Relaxed structures: Eu2BiSb2

Hydrostatic pressure was applied to Eu2BiSb2. The atoms and the lattice relaxed at each pressure.

Eu2BiSb2 (Immm), at 0.5 GPa, spin-polarized, relaxed in PBEsol (VASP):
{"group": "Immm", "cell": {"a": 4.394, "b": 7.652, "c": 8.742}, "sites": [["Bi", "2b", 0, 0.5, 0.5], ["Eu", "4i", 0, 0, 0.279], ["Sb", "4g", 0, 0.3, 0]]}

Eu2BiSb2 (Immm), at 1 GPa, spin-polarized, relaxed in PBEsol (VASP):
{"group": "Immm", "cell": {"a": 4.384, "b": 7.627, "c": 8.705}, "sites": [["Bi", "2b", 0, 0.5, 0.5], ["Eu", "4i", 0, 0, 0.279], ["Sb", "4g", 0, 0.3, 0]]}

Eu2BiSb2 (Immm), at 2 GPa, spin-polarized, relaxed in PBEsol (VASP):
{"group": "Immm", "cell": {"a": 4.363, "b": 7.582, "c": 8.636}, "sites": [["Bi", "2b", 0, 0.5, 0.5], ["Eu", "4i", 0, 0, 0.279], ["Sb", "4g", 0, 0.3001, 0]]}
